Relaxed structures from a DFT study of antisite disorder in Al3Li (Pm-3m); long-range order parameter 0.00, where 1 is ordered and 0 random

They can include metastable forms, forms that only their symmetry keeps from distorting, and reference structures, such as a clean host or a free molecule. Many lattices were held, and may come from another functional. Learned potentials proposed many of the starting structures, and made any amorphous part.

A periodic cell (156 Al and 52 Li atoms), relaxed in PBEsol with the lattice free:
208
Lattice="-0.0069 -12.0567 -8.0285 -0.0072 -8.0537 12.0664 -16.0662 -0.0109 0.0024" pbc="T T T"
Al -12.047 -10.038 -6.057
Al -14.083 -12.054 -6.038
Al -10.053 -12.057 -6.044
Li -6.028 -12.035 -6.024
Al -1.997 -12.019 -6.034
Al -8.052 -10.072 -6.028
Al -4.004 -10.061 -6.023
Al -0.015 -10.028 -6.027
Al -14.052 -14.073 -4.028
Al -10.054 -14.099 -4.044
Al -6.051 -14.058 -4.028
Al -2.016 -14.067 -4.044
Li -16.049 -12.074 -4.026
Al -12.03 -12.062 -4.047
Al -8.051 -12.078 -4.037
Al -4.034 -12.063 -4.023
Al -14.044 -10.071 -4.042
Al -6.035 -10.098 -4.017
Li -10.048 -10.044 -4.014
Li -2.018 -10.047 -4.023
Li -12.053 -8.059 -4.003
Al -8.04 -8.064 -4.021
Al -4.033 -8.074 -4.006
Al -0.021 -8.051 -4.005
Al -14.045 -6.09 -4.011
Al -10.044 -6.064 -4.01
Li -2.063 -6.061 -4
Li -6.011 -6.049 -4.002
Al -6.047 -16.062 -2.005
Al -2.02 -16.057 -1.987
Al -16.066 -14.09 -2.009
Al -12.048 -14.1 -1.995
Al -8.038 -14.086 -1.976
Al -4.053 -14.087 -2.035
Al -14.059 -12.09 -2.019
Al -10.045 -12.083 -2.024
Al -6.01 -12.071 -1.964
Al -2.022 -12.051 -2.042
Al -16.051 -10.098 -2
Al -12.051 -10.109 -2.005
Al -8.036 -10.077 -2.015
Al -4.012 -10.063 -1.982
Al -14.097 -8.063 -1.991
Al -6.031 -8.065 -1.981
Al -2 -8.07 -1.991
Al -10.022 -8.039 -1.965
Al -4.021 -6.05 -2.016
Al -12.054 -6.039 -2.005
Al -8 -6.045 -2.018
Li -0.019 -6.048 -1.983
Li -14.057 -4.035 -1.992
Al -10.042 -4.024 -1.977
Al -6.019 -4.031 -2.019
Al -2.016 -4.021 -2.011
Al -12.084 -8.031 -0.068
Li -16.06 -16.085 -0.017
Al -8.008 -16.083 0.024
Al -4.052 -16.048 0.013
Al -14.067 -14.108 0.03
Al -10.04 -14.079 0.01
Li -6.041 -14.061 0.044
Al -2.05 -14.014 -0.022
Li -12.047 -12.136 0.005
Al -8.041 -12.065 0.042
Al -4.036 -12.057 0.036
Al -0.011 -12.085 -0.007
Li -14.061 -10.092 -0.021
Li -10.021 -10.065 -0.03
Li -6.029 -10.077 0.007
Al -2.002 -10.077 0.03
Al -8.001 -8.085 0.024
Al -4.022 -8.069 0.033
Al -0.022 -8.052 -0.009
Al -5.99 -6.066 0.011
Al -2.023 -6.06 -0.002
Al -14.114 -6.025 0.01
Li -10.013 -6.042 0.042
Al -7.988 -4.055 -0.041
Al -12.071 -4.011 -0.026
Al -4.009 -4.046 0.007
Al -0.026 -4.036 0.011
Li -14.083 -2.004 -0.008
Li -10.022 -1.997 -0.009
Li -6.016 -2.007 -0.042
Li -2.025 -2.013 0.014
Al -12.035 -16.082 0.05
Al -12.073 -18.103 2.021
Al -4.021 -18.087 2.009
Al -0.029 -18.039 2.004
Al -14.069 -16.08 2.011
Al -10.053 -16.086 2.038
Al -6.021 -16.095 2.046
Li -2.035 -16.03 2.027
Al -8.016 -14.083 2.047
Al -4.018 -14.058 2.039
Li -0.025 -14.072 2.025
Li -12.064 -14.019 2.03
Al -6.027 -12.077 2.034
Li -1.992 -12.078 2.045
Li -12.077 -10.128 2.029
Al -8.037 -10.07 2.026
Al -4.002 -10.07 2.009
Li -0.014 -10.059 2.036
Al -5.994 -8.074 2.029
Al -1.995 -8.078 2.04
Li -14.069 -8.037 2.026
Li -10.094 -8.015 2.021
Al -12.166 -6.063 1.991
Al -0.019 -6.061 2.03
Al -7.957 -6.023 2.009
Al -3.993 -6.029 2.033
Li -10.06 -4.083 1.966
Al -2.01 -4.052 2.012
Al -14.075 -4.02 2.03
Al -6.005 -4.04 2.015
Al -12.058 -2.015 1.997
Li -8.022 -2.039 2.01
Li -4.003 -2.018 2
Li -0.019 -2.008 1.993
Al -8.059 -18.097 2.052
Al -14.184 -12.116 2.052
Al -9.995 -12.096 2.057
Al -3.969 -20.068 3.993
Al -0.036 -20.082 4.01
Al -14.078 -18.098 4.026
Li -10.082 -18.133 4.026
Al -1.995 -18.056 4.015
Al -12.057 -16.07 3.996
Al -8.05 -16.097 4.049
Li -4.049 -16.099 4.032
Al -0.013 -16.06 4.026
Al -14.058 -14.09 4.024
Al -10.045 -14.096 4.049
Al -6.038 -14.084 4.047
Al -6.036 -10.057 4.04
Al -10.035 -10.042 4.048
Li -7.972 -8.088 4.013
Al -4.014 -8.036 4.018
Al -14.08 -6.055 4.042
Li -10.087 -6.018 3.974
Al -6.013 -6.035 4.03
Al -2.019 -6.007 4.037
Al -16.054 -4.03 4.026
Li -12.077 -4.008 4.032
Al -8.072 -4.027 4.046
Li -4.018 -4.038 4.031
Li -6.032 -18.131 4.055
Al -2.043 -14.073 4.079
Li -12.042 -12.086 4.058
Li -8.049 -12.071 4.059
Al -0.025 -12.074 4.097
Al -4.022 -12.047 4.057
Li -14.094 -10.056 4.066
Al -2.001 -10.052 4.051
Al -12.044 -8.067 4.082
Al -0.046 -8.005 4.077
Al -10.07 -16.114 6.029
Al -6.059 -16.137 6.042
Al -2.03 -16.062 6.025
Al -12.07 -14.089 6.036
Li -4.092 -14.084 6.042
Li -2.037 -12.068 6.039
Al -6.018 -12.042 6.043
Al -8.03 -10.053 6.037
Al -0.009 -10.052 6.046
Al -4.006 -10.018 6.039
Al -14.076 -8.063 6.039
Al -6.03 -8.026 6.03
Al -12.022 -6.06 6.041
Al -4.021 -6.019 6.025
Al -14.037 -4.052 6.035
Al -10.046 -4.065 6.031
Al -14.039 -16.103 6.057
Al -16.051 -14.116 6.058
Li -8.028 -14.081 6.064
Al -14.072 -12.065 6.081
Al -10.063 -12.086 6.061
Al -12.062 -10.084 6.069
Li -10.073 -8.077 6.096
Al -2.013 -8.006 6.064
Li -8.002 -6.002 6.054
Li -0.008 -6.002 6.054
Al -8.047 -12.082 8.035
Al -2.015 -10.076 8.023
Al -6.026 -10.032 8.049
Al -8.053 -8.063 8.032
Al -16.066 -8.022 8.047
Li -4 -8.039 8.026
Al -14.046 -6.017 8.023
Al -6.041 -6.047 8.039
Li -16.045 -12.065 8.064
Li -12.063 -12.107 8.059
Al -4.053 -12.038 8.062
Al -14.074 -10.072 8.105
Al -10.062 -10.088 8.085
Al -12.061 -8.053 8.061
Al -10.023 -6.039 8.061
Al -2.034 -6.002 8.058
Li -10.068 -8.061 10.037
Al -2.012 -8.081 10.01
Al -12.072 -10.063 10.075
Al -8.024 -10.065 10.061
Al -4.024 -10.081 10.071
Al -0.033 -10.074 10.093
Al -14.086 -8.036 10.066
Al -5.997 -8.037 10.052
Al -12.09 -8.058 12.05
Al -8.039 -8.027 12.022

A periodic cell (156 Al and 52 Li atoms), relaxed in PBEsol with the lattice free:
208
Lattice="-12.0704 -8.0446 -3.9824 -8.0348 3.947 12.0615 -3.9801 12.0644 -8.0906" pbc="T T T"
Al -14.064 3.982 -10.053
Li -12.08 5.988 -10.107
Al -14.054 1.974 -8.055
Al -16.072 3.987 -8.056
Li -14.038 5.979 -8.056
Li -10.061 5.966 -8.091
Al -8.05 8.028 -8.114
Al -6.039 10.058 -8.118
Al -14.06 -1.999 -8.018
Al -12.035 3.988 -8.05
Li -12.087 8.075 -7.989
Al -10.032 -0.047 -6.061
Al -16.067 5.99 -6.061
Li -10.063 7.984 -6.06
Al -6.016 8.08 -6.09
Li -7.986 10.013 -6.07
Li -4.018 10.042 -6.109
Li -6.01 12.057 -6.061
Al -12.022 -2.04 -6.024
Al -14.046 -0.038 -5.99
Al -16.084 1.938 -6.018
Al -12.047 1.966 -6.04
Al -8.029 2.018 -6.036
Li -18.071 3.985 -6.029
Al -14.119 3.964 -6.048
Li -10.054 3.963 -6.002
Al -12.044 5.901 -6.018
Al -20.065 5.994 -6.038
Li -7.93 6.098 -5.997
Li -14.04 8.004 -5.996
Al -12.053 3.934 -4.068
Li -12.083 7.99 -4.064
Li -10.025 10.04 -4.051
Al -8.015 12.04 -4.057
Al -12.022 -4.036 -3.999
Al -14.037 -2.036 -4.005
Li -10.014 -2.032 -4.015
Al -16.049 -0.034 -3.971
Al -12.002 -0.038 -4.011
Li -8.02 -0.022 -4.036
Al -10.002 1.935 -4.047
Al -18.105 1.956 -4.027
Al -14.052 1.976 -4.035
Al -6.022 2.007 -4.011
Li -16.059 3.969 -4.021
Li -8.028 4.006 -4.024
Al -4.007 4.008 -4.043
Al -14.068 5.949 -4.036
Al -18.045 6.003 -4.046
Al -10.061 6.029 -3.996
Al -5.979 6.036 -3.983
Al -16.03 8.015 -4.036
Al -7.971 7.994 -4.012
Al -3.996 8.019 -4.045
Al -5.991 10.046 -4.041
Al -10.033 3.995 -2.055
Al -18.055 8.006 -2.056
Li -14.044 8.018 -2.09
Al -10.027 8.061 -2.063
Al -8.019 10.047 -2.091
Al -10.023 12.023 -2.072
Al -12.073 -6.087 -1.974
Al -14.037 -4.059 -1.969
Al -10.069 -4.033 -1.951
Al -16.028 -2.059 -2.01
Al -12.002 -2.033 -2.011
Al -8.047 -2.038 -1.955
Li -18.071 -0.021 -2.02
Al -14.036 -0.048 -1.978
Al -9.999 -0.034 -2.014
Al -6.032 -0.019 -1.974
Al -16.054 1.977 -2.004
Al -12.021 1.977 -2.009
Al -8.007 2.001 -2.018
Li -4.01 1.995 -2.023
Al -18.051 3.974 -2.037
Al -14.055 3.99 -2.04
Al -5.994 4.02 -2.01
Al -1.997 4.014 -2.015
Al -20.061 5.976 -2.016
Al -16.065 5.994 -2.024
Al -12.027 5.987 -2.027
Li -8.018 6.003 -2.035
Al -3.994 6.037 -2.013
Li -5.99 8.041 -2.008
Al -16.036 10.01 -2.038
Al -12.015 10.025 -2.038
Al -14.036 1.979 -0.052
Li -12.001 3.968 -0.061
Li -9.993 6.015 -0.053
Al -14.091 -6.058 0.026
Al -14.038 -2.043 0.001
Al -6.047 -2.048 0.018
Li -16.038 -0.033 0.009
Al -11.998 -0.013 0.012
Al -4.037 -0.024 -0.003
Al -18.046 1.978 0.001
Al -10.01 1.96 0.002
Li -6.026 2.019 0.035
Al -2.013 2.006 -0.012
Al -20.078 3.949 -0.011
Al -16.036 4.013 0.003
Al -8.033 3.99 -0.02
Al -4.016 4.011 -0.017
Al -22.061 5.988 -0.025
Al -18.068 5.98 -0.002
Li -14.064 6.019 -0.046
Li -6.039 5.998 0.033
Al -20.071 7.989 -0.001
Al -16.045 7.989 -0.045
Al -12.037 8.017 -0.009
Al -8.083 8.078 -0.01
Al -18.069 10.017 0.015
Al -14.038 10.007 -0.045
Al -10.027 10.04 -0.004
Al -12.036 12.035 -0.007
Al -8.006 12.035 -0.047
Al -10.035 14.04 -0.049
Al -12.045 -4.056 0.06
Al -16.068 -4.013 0.052
Al -10.039 -2.015 0.06
Al -8.022 0.01 0.055
Li -12.077 2.018 1.94
Li -14.042 -4.065 2.029
Al -16.059 -2.032 2.025
Al -8.054 -1.97 2.046
Al -18.089 -0.049 2.007
Al -14.014 -0.035 1.99
Li -10.023 -0.027 2.023
Al -6.007 -0.04 2.027
Li -16.041 1.938 1.989
Al -20.119 1.966 2.017
Al -8.011 1.987 2.037
Al -4.012 1.988 1.98
Li -22.095 3.944 2.021
Al -18.039 3.939 2.006
Li -14.129 3.949 2.034
Al -9.989 3.977 2.012
Al -6.007 4.016 2.014
Al -20.086 5.908 2.004
Al -16.02 5.977 2.015
Al -8.066 6.021 1.994
Al -18.059 7.967 1.992
Al -14.068 7.985 1.985
Al -10.031 8.036 1.981
Al -16.072 9.981 1.986
Li -12.036 10.018 2.028
Li -8.016 10.024 1.999
Al -14.028 12.001 1.982
Al -9.991 12.008 1.988
Li -12.025 13.997 1.996
Al -12.04 -2.023 2.052
Li -11.982 6.039 2.087
Al -16.046 -4.069 4.022
Al -18.086 -2.07 4.025
Al -14.069 -2.054 4.019
Al -20.092 -0.086 4.014
Li -16.062 -0.07 4.001
Al -8.016 -0.012 4.036
Al -18.065 1.912 3.997
Al -6.028 1.988 4.027
Al -20.078 3.911 4.007
Al -16.076 3.944 3.98
Li -12.043 3.977 4.036
Al -8.018 3.988 4.041
Al -18.061 5.96 4.011
Al -14.081 5.976 4.013
Li -6.03 5.981 3.961
Li -16.043 7.946 4.015
Al -12.072 8 4.033
Al -7.993 8.001 4.023
Al -14.075 9.977 4
Al -9.989 9.988 3.972
Li -12.045 11.999 3.956
Al -10.068 -1.991 4.056
Li -12.098 -0.039 4.065
Al -14.071 1.939 4.064
Li -9.975 1.992 4.058
Al -10.001 6.01 4.051
Al -18.102 -4.093 6.035
Al -20.096 -2.1 6.034
Al -16.09 -2.083 6.024
Al -18.07 -0.089 6.038
Al -14.069 -0.074 6.032
Al -10.044 -0.009 6.03
Al -16.078 1.909 6.012
Al -12.041 1.988 6.026
Al -8.033 1.994 6.042
Al -14.084 3.969 6.012
Al -10.027 3.962 6.04
Al -6.015 3.979 6.035
Li -12.06 6.004 6.002
Li -8.038 6 6.03
Al -14.063 7.986 6.027
Al -10.054 8.005 6.041
Li -12.071 9.973 5.994
Li -14.09 1.932 8.049
Al -12.117 3.942 8.024
Al -10.063 5.949 8.033
Al -18.076 -2.086 8.085
Al -16.073 -0.077 8.068
Al -12.076 -0.024 8.065
Al -10.033 1.968 8.073
Li -8.018 3.972 8.051
Al -12.085 1.927 10.034
Al -10.071 3.968 10.026
Li -14.07 -0.055 10.055
Al -8.048 3.93 12.029

A periodic cell (156 Al and 52 Li atoms), relaxed in PBEsol with the lattice free:
208
Lattice="-4.0327 12.0736 -0.012 -0.0034 0.0149 -16.0084 -16.1297 -4.024 0.0004" pbc="T T T"
Al -12.101 0.007 -16.008
Al -14.134 2.012 -15.993
Al -6.041 2.034 -15.984
Li -10.095 2.064 -16.001
Al -8.065 4.063 -16.002
Al -10.108 6.081 -15.974
Al -6.046 6.077 -15.999
Li -16.137 8.042 -16.003
Al -12.089 8.099 -15.987
Al -10.063 10.09 -16.015
Al -1.993 0.018 -14.059
Al -4.031 10.069 -14.053
Al -16.123 -2.011 -14.001
Al -12.115 -2.028 -13.992
Al -14.097 0.011 -14.009
Li -10.148 -0.045 -14.004
Al -6.044 -0.002 -14.011
Al -16.174 2.003 -14.025
Al -4.021 2.013 -14.042
Al -12.109 2.062 -14.049
Li -8.031 2.051 -13.979
Al -18.149 4.029 -13.985
Li -14.144 4.015 -14.033
Al -6.043 4.048 -14.004
Al -2.041 4.017 -14.005
Al -10.075 4.061 -14.004
Al -16.136 6.032 -14.016
Al -4.042 6.035 -14.013
Li -12.077 6.064 -14.014
Al -8.044 6.098 -14.01
Al -18.139 8.036 -14.047
Al -14.114 8.065 -14.012
Al -10.067 8.086 -14
Al -6.031 8.087 -13.999
Li -12.08 10.074 -14.024
Al -8.049 10.099 -14.007
Al -16.116 0.02 -12.059
Al -14.141 -2.028 -11.98
Al -10.08 -2.034 -12.013
Li -12.123 -0.007 -12.022
Al -8.059 -0.044 -11.995
Li -3.984 0.026 -12.024
Li -14.086 2.018 -12.028
Al -6.022 1.999 -12.019
Li -2.026 2.006 -12.008
Li -10.076 2.06 -12.031
Li -16.154 4.024 -12.016
Al -12.112 4.024 -11.99
Al -4.036 4.015 -12.002
Al -8.033 4.07 -12.035
Li -18.169 6.047 -12.009
Al -14.124 6.012 -12.012
Al -2.022 6.03 -11.967
Al -10.07 6.058 -12.014
Li -6.05 6.067 -11.999
Al -16.138 8.036 -12.003
Al -12.107 8.06 -12.022
Al -8.044 8.102 -12.003
Al -4.036 8.076 -11.984
Al -10.058 10.107 -12.005
Li -6.013 10.109 -12.018
Li -4.038 12.061 -12.027
Al -8.058 2.007 -10.052
Al -10.054 4.057 -10.056
Li -16.097 -2.02 -9.964
Li -12.116 -2.019 -10.018
Li -10.055 0.007 -10.02
Al -6.016 0.036 -10.004
Al -14.13 0.051 -10.038
Al -16.156 1.963 -9.988
Al -4.046 2.041 -9.985
Al -12.067 2.067 -9.993
Li -18.152 3.984 -9.966
Li -14.126 4.008 -9.987
Al -6.1 4.03 -10.002
Li -2.04 4.047 -9.992
Al -16.102 6.032 -9.988
Al -4.07 6.038 -10.005
Al -12.113 6.071 -10.002
Li -8.079 6.063 -10.034
Al -18.124 8.021 -9.978
Al -14.102 8.086 -10.009
Al -10.086 8.069 -10.011
Al -6.075 8.079 -10.013
Al -12.082 10.062 -9.994
Al -8.065 10.097 -10.005
Al -4.034 10.055 -9.972
Al -2.014 -0.006 -9.919
Al -8.119 4.08 -8.052
Li -14.121 -1.98 -7.994
Al -10.053 -2.007 -8.01
Al -16.12 0.015 -7.987
Li -12.076 0.026 -8.024
Al -8.05 0.032 -8.04
Al -4.041 0.025 -7.965
Li -14.104 2.015 -8.007
Al -10.079 2.023 -8.043
Li -6.064 2.041 -8.036
Al -1.993 2.06 -8.02
Al -16.138 4.01 -8.007
Al -12.088 4.003 -8.009
Al -4.074 4.034 -7.994
Al -18.151 5.989 -7.995
Al -14.118 6.016 -8.024
Li -2.031 6.002 -8.005
Al -10.103 6.052 -8.036
Al -6.09 6.057 -8.013
Al -4.06 8.031 -7.973
Al -20.159 8.056 -7.972
Al -16.105 8.063 -8.015
Li -12.107 8.055 -8.003
Al -8.067 8.08 -8.007
Al -6.046 10.048 -7.964
Al -10.063 10.082 -8.007
Al -16.105 -1.999 -6
Al -12.079 -2.001 -6.03
Al -14.07 0.015 -6.004
Al -10.109 0.032 -6.035
Al -6.116 0.026 -6.025
Al -2.024 0.053 -5.998
Al -16.124 2.006 -6.018
Al -12.081 2.032 -6.004
Li -8.106 2.025 -6.008
Al -4.049 2.023 -6.012
Al -18.17 3.997 -6.005
Al -14.122 3.986 -6.012
Li -10.083 4.019 -6.009
Li -6.097 4.035 -6.022
Al -2.03 4.043 -6
Al -16.125 6.04 -6.014
Al -12.098 6.017 -6.029
Al -8.105 6.02 -5.995
Al -4.051 6.011 -6.001
Li -14.113 8.028 -6.022
Al -10.092 8.041 -6.031
Li -6.043 8.046 -5.984
Li -18.122 8.051 -6.017
Al -12.16 10.042 -6.027
Li -8.084 10.106 -5.982
Al -4.008 10.076 -5.999
Al -10.15 10.1 -4.071
Al -16.073 -3.992 -4.012
Al -14.086 -1.991 -4.017
Al -10.102 -2.019 -4.002
Al -16.092 0.019 -3.984
Al -12.08 -0.009 -3.965
Al -8.131 0.017 -4.009
Li -4.043 0.014 -4.001
Al -18.105 1.995 -4.016
Al -14.091 2 -3.988
Al -10.104 1.997 -3.973
Al -6.08 1.992 -4.025
Al -2.038 2.04 -4.017
Al -16.133 4.022 -3.985
Al -12.082 4.035 -4.007
Al -8.077 4.003 -3.99
Li -4.052 4.035 -3.989
Al -18.134 6.026 -4.024
Al -14.095 6.025 -4.016
Al -10.117 6.035 -4.001
Al -6.113 5.999 -4.027
Al -12.128 8.032 -4.025
Li -4.055 8.038 -4.035
Al -16.135 8.05 -4.04
Li -8.075 8.067 -4.042
Al -5.975 10.152 -4.028
Li -6.071 8.043 -2.052
Li -8.07 10.112 -2.064
Al -16.101 -1.99 -2.018
Al -12.109 -2.018 -1.99
Li -14.09 0.001 -1.98
Li -10.074 -0.014 -1.982
Al -6.082 0.003 -2.001
Al -2.008 0.02 -2.04
Al -16.101 2.007 -2.003
Al -12.093 1.996 -1.988
Al -8.051 2.036 -1.977
Al -4.045 2.04 -2.028
Li -18.143 4.015 -2.012
Al -14.087 4.029 -2.003
Al -10.109 4.025 -1.99
Al -2.016 4.04 -1.999
Al -6.069 4.062 -1.999
Al -16.11 6.027 -2.017
Li -4.041 6.014 -1.998
Li -12.097 6.069 -1.96
Al -8.126 6.065 -2.006
Al -18.115 8.03 -2.011
Al -14.128 8.043 -2.023
Li -10.094 8.065 -2.021
Al -4.023 10.041 -2.027
Al -12.086 10.051 -2.017
Al -4 -0.008 -0.061
Al -6.048 10.066 -0.054
Al -4.029 12.056 -0.056
Al -14.114 -2.037 -0.013
Al -10.118 -2.034 -0.02
Al -16.108 -0.02 -0.015
Li -8.001 -0.03 -0.029
Al -2.026 2.03 -0.026
Al -16.14 4.023 -0.019
Al -12.081 4.014 -0.026
Li -4.034 4.021 -0.023
Al -18.119 6.034 -0.032
Li -14.118 6.032 -0.011
Al -2.036 6.041 -0.005
Al -4.031 8.041 -0.044
Al -8.054 8.103 -0.035
